Relaxed crystal structures

Pd2Se3 (R-3m), relaxed in r2SCAN+rVV10:
{"group": "R-3m", "cell": {"a": 3.751, "c": 48.093}, "sites": [["Pd", "6c", 0, 0, 0.0507], ["Pd", "6c", 0, 0, 0.1507], ["Se", "6c", 0, 0, 0.2556], ["Se", "6c", 0, 0, 0.3574], ["Se", "6c", 0, 0, 0.4604]]}

Au2Sb3 (R-3m), relaxed in r2SCAN+rVV10:
{"group": "R-3m", "cell": {"a": 4.105, "c": 49.197}, "sites": [["Au", "6c", 0, 0, 0.0512], ["Au", "6c", 0, 0, 0.1519], ["Sb", "6c", 0, 0, 0.2524], ["Sb", "6c", 0, 0, 0.3546], ["Sb", "6c", 0, 0, 0.4572]]}
